Relaxed structures: R-3 MgPdF6(01-12) on P3221 SiO2(10-10)

1 cell of MgPdF6(01-12) on 1 of SiO2(10-10), with [2-1-10] along [1-210]; the film is strained by +1.4% and +0.3% in the plane and −0.1% along its normal. The learned potential PET-MAD placed the film on the substrate, for up to three pairs of terminations. DFT then relaxed up to 6 Å on each side of the interface, with the rest of the substrate held and the rest of the film rigid, and the same atoms of each slab alone.

The interface (36 F, 6 Mg, 30 O, 6 Pd and 15 Si atoms), relaxed in r2SCAN+rVV10:
93
Lattice="4.874 0 0 0 5.3827 0 0 0 57.6" pbc="T T F"
O 4.473 4.505 7.214
Si 4.843 3.753 8.465
O 4.135 2.419 9.007
O 1.075 4.196 9.561
O 2.128 1.178 10.151
Si 3.595 1.794 10.397
Si 1.16 5.38 10.673
O 4.555 0.599 10.903
O 3.562 2.972 11.499
O 1.696 4.76 12.056
Si 2.619 3.579 12.659
O 1.676 2.396 13.224
O 3.544 4.193 13.824
O 4.529 1.19 14.393
Si 1.132 1.794 14.619
Si 3.569 0 14.919
O 2.092 0.604 15.145
O 1.107 2.984 15.713
O 4.112 4.779 16.311
Si 0.173 3.588 16.879
O 4.112 2.398 17.447
O 1.107 4.193 18.045
O 2.092 1.19 18.614
Si 3.569 1.794 18.84
Si 1.132 0 19.14
O 4.529 0.604 19.366
O 3.544 2.984 19.934
O 1.675 4.779 20.532
Si 2.61 3.588 21.1
O 1.675 2.398 21.668
O 3.544 4.193 22.266
O 4.529 1.19 22.835
Si 1.132 1.794 23.061
Si 3.576 0.001 23.364
O 2.094 0.599 23.575
O 1.083 2.962 24.17
O 4.159 4.809 24.748
Si 0.176 3.595 25.344
O 4.073 2.522 26.005
O 1.181 4.179 26.475
O 2.049 1.255 26.837
Si 1.083 0.116 27.366
Si 3.482 1.855 27.365
O 4.46 0.552 27.643
O 3.295 2.716 28.656
F 1.782 5.073 28.82
F 0.426 1.696 30.163
F 4.513 4.489 30.214
Mg 3.611 2.744 30.56
Pd 1.205 0.047 30.726
F 2.793 1.024 31.179
F 2.02 3.766 31.231
F 0.525 0.306 32.46
F 4.393 2.947 32.463
F 2.17 2.173 33.709
F 2.889 4.814 33.72
Pd 3.717 3.166 34.238
Mg 1.293 0.474 34.275
F 4.557 1.528 34.767
F 0.405 4.145 34.786
F 2.987 3.384 36.002
F 2.015 0.699 36.057
F 0.438 2.549 37.29
F 4.593 5.327 37.277
Pd 1.283 0.914 37.814
Mg 3.719 3.607 37.814
F 2.12 4.656 38.335
F 2.842 1.891 38.354
F 0.55 1.129 39.571
F 4.452 3.827 39.625
F 2.156 3.073 40.845
F 2.875 0.294 40.858
Mg 1.282 1.353 41.382
Pd 3.72 4.043 41.382
F 4.557 2.402 41.903
F 0.405 5.019 41.922
F 2.987 4.257 43.139
F 2.015 1.572 43.194
F 4.593 0.818 44.413
F 0.438 3.422 44.426
Pd 1.277 1.788 44.943
Mg 3.727 4.487 44.99
F 2.108 0.148 45.494
F 2.809 2.792 45.523
F 0.496 2 46.678
F 4.444 4.682 46.829
F 2.875 1.142 48.145
F 2.211 3.833 48.166
Mg 1.223 2.162 48.446
Pd 3.743 4.882 48.655
F 0.403 0.545 49.165
F 4.629 3.248 49.173
F 3.059 5.076 50.376

The strained slab of R-3 MgPdF6(01-12) alone (36 F, 6 Mg and 6 Pd atoms), relaxed in r2SCAN+rVV10:
48
Lattice="4.874 0 0 0 5.3827 0 0 0 34.56" pbc="T T F"
F 1.941 5.256 6.512
F 0.382 1.694 7.715
F 4.61 4.405 7.737
Pd 1.268 0.066 8.235
Mg 3.783 2.779 8.431
F 2.804 1.114 8.715
F 2.139 3.805 8.729
F 0.578 0.283 10.059
F 4.506 2.962 10.202
F 2.204 2.174 11.366
F 2.906 4.81 11.396
Mg 1.282 0.474 11.884
Pd 3.736 3.171 11.938
F 4.565 1.531 12.449
F 0.414 4.148 12.468
F 2.024 0.702 13.74
F 2.995 3.386 13.685
F 0.447 2.551 14.972
F 4.602 5.33 14.959
Pd 1.291 0.917 15.497
Mg 3.728 3.61 15.497
F 2.851 1.893 16.037
F 2.128 4.659 16.018
F 0.558 1.131 17.253
F 4.461 3.83 17.308
F 2.884 0.296 18.541
F 2.165 3.075 18.528
Mg 1.291 1.355 19.065
Pd 3.728 4.045 19.065
F 4.565 2.404 19.586
F 0.414 5.021 19.605
F 2.995 4.26 20.822
F 2.024 1.575 20.876
F 4.602 0.82 22.096
F 0.447 3.425 22.109
Pd 1.285 1.791 22.626
Mg 3.735 4.49 22.673
F 2.116 0.15 23.177
F 2.817 2.794 23.205
F 0.504 2.002 24.361
F 4.452 4.685 24.512
F 2.883 1.145 25.828
F 2.219 3.836 25.848
Mg 1.232 2.165 26.128
Pd 3.752 4.885 26.338
F 0.411 0.548 26.848
F 4.637 3.25 26.856
F 3.067 5.078 28.058

The interface (36 F, 6 Mg, 30 O, 6 Pd and 15 Si atoms), relaxed in r2SCAN+rVV10:
93
Lattice="4.874 0 0 0 5.3827 0 0 0 56" pbc="T T F"
O 0.984 3.945 6.754
O 2.753 0.761 6.993
Si 1.468 5.165 7.544
Si 3.839 1.584 7.762
O 0.406 1.032 7.85
O 3.558 2.802 8.706
O 1.97 4.863 9.108
Si 2.636 3.586 9.803
O 1.626 2.469 10.378
O 3.572 4.16 10.99
O 4.532 1.18 11.513
Si 1.129 1.802 11.758
Si 3.569 0 12.059
O 2.092 0.604 12.284
O 1.107 2.984 12.853
O 4.112 4.779 13.451
Si 0.173 3.588 14.019
O 4.112 2.398 14.587
O 1.107 4.193 15.185
O 2.092 1.19 15.754
Si 3.569 1.794 15.979
Si 1.132 0 16.28
O 4.529 0.604 16.505
O 3.544 2.984 17.074
O 1.675 4.779 17.672
Si 2.61 3.588 18.24
O 1.675 2.398 18.808
O 3.544 4.193 19.406
O 4.529 1.19 19.975
Si 1.132 1.794 20.201
Si 3.569 0 20.501
O 2.092 0.604 20.727
O 1.107 2.984 21.295
O 4.104 4.769 21.889
Si 0.197 3.61 22.473
O 4.174 2.406 23.076
O 1.16 4.276 23.578
O 2.187 1.206 24.354
Si 3.668 1.829 24.5
Si 1.2 5.373 24.77
O 4.62 0.635 25.015
O 3.694 3.083 25.528
O 1.641 4.614 26.119
Si 2.708 3.565 26.719
O 2.256 2.406 27.644
F 3.632 4.67 27.605
F 0.096 1.189 28.973
F 0.843 3.975 29.027
Mg 1.74 2.228 29.488
Pd 4.162 4.938 29.541
F 2.572 0.528 30.029
F 3.348 3.302 30.118
F 0.957 2.472 31.333
F 4.843 5.209 31.281
F 3.201 1.698 32.56
F 2.48 4.341 32.582
Pd 1.656 2.691 33.098
Mg 4.086 5.381 33.112
F 0.819 1.052 33.62
F 0.096 3.669 33.639
F 3.36 0.223 34.911
F 2.388 2.908 34.856
F 0.063 2.073 36.143
F 0.782 4.851 36.13
Pd 4.093 0.438 36.668
Mg 1.656 3.131 36.668
F 2.533 1.414 37.207
F 3.256 4.18 37.189
F 4.825 0.653 38.424
F 0.923 3.351 38.479
F 3.219 2.596 39.699
F 2.5 5.201 39.712
Mg 4.093 0.876 40.236
Pd 1.656 3.566 40.236
F 0.819 1.925 40.757
F 0.096 4.543 40.776
F 3.36 1.096 42.047
F 2.388 3.781 41.993
F 0.782 0.342 43.267
F 0.063 2.946 43.28
Pd 4.099 1.312 43.797
Mg 1.649 4.011 43.844
F 3.267 5.054 44.347
F 2.567 2.316 44.376
F 0.005 1.523 45.532
F 0.931 4.206 45.682
F 2.501 0.666 46.999
F 3.164 3.357 47.019
Mg 4.152 1.686 47.299
Pd 1.632 4.406 47.509
F 0.099 0.069 48.019
F 0.747 2.772 48.027
F 2.317 4.599 49.229
